Relaxed structures: Be3CS

The amount of Cl in strained Be3CS was varied, by putting it in place of one S atom in cells of 30 and 20 atoms. In each cell the atoms and the lattice normal to the strained plane relaxed.

Cl substituting for S in Be3CS (P3m1), under -1.2% of biaxial strain in the (0001) plane (on the ordered crystal's own axes), 16.7% Cl, relaxed in PBE+D3(BJ) (GPAW) (doubtful):
{"group": "P31m", "cell": {"a": 5.343, "c": 13.249}, "sites": [["Be", "1a", 0, 0, 0.286], ["Be", "1a", 0, 0, 0.7457], ["Be", "2b", "1/3", "2/3", 0.285], ["Be", "2b", "1/3", "2/3", 0.7406], ["Be", "3c", 0, 0.2561, 0.1395], ["Be", "3c", 0, 0.3275, 0.6237], ["Be", "3c", 0, 0.333, 0.3661], ["Be", "3c", 0, 0.3358, 0.8214], ["C", "3c", 0, 0.6671, 0.3327], ["C", "3c", 0, 0.6676, 0.7882], ["Cl", "1a", 0, 0, 0.0097], ["S", "1a", 0, 0, 0.561], ["S", "2b", "1/3", "2/3", 0.1181], ["S", "2b", "1/3", "2/3", 0.5692]]}

Cl substituting for S in Be3CS (P3m1), under -1.2% of biaxial strain in the (0001) plane (on the ordered crystal's own axes), 25% Cl, relaxed in PBE+D3(BJ) (GPAW):
{"group": "P3m1", "cell": {"a": 6.17, "c": 6.694}, "sites": [["Be", "1a", 0, 0, 0.5336], ["Be", "1b", "1/3", "2/3", 0.2986], ["Be", "1b", "1/3", "2/3", 0.6703], ["Be", "3d", 0.2798, 0.1399, 0.2636], ["Be", "3d", 0.3364, 0.1682, 0.6872], ["Be", "3d", 0.5051, 0.0102, 0.5245], ["C", "1c", "2/3", "1/3", 0.6309], ["C", "3d", 0.1662, 0.3325, 0.6136], ["Cl", "1a", 0, 0, 0.0282], ["S", "3d", 0.5011, 0.0023, 0.1875]]}
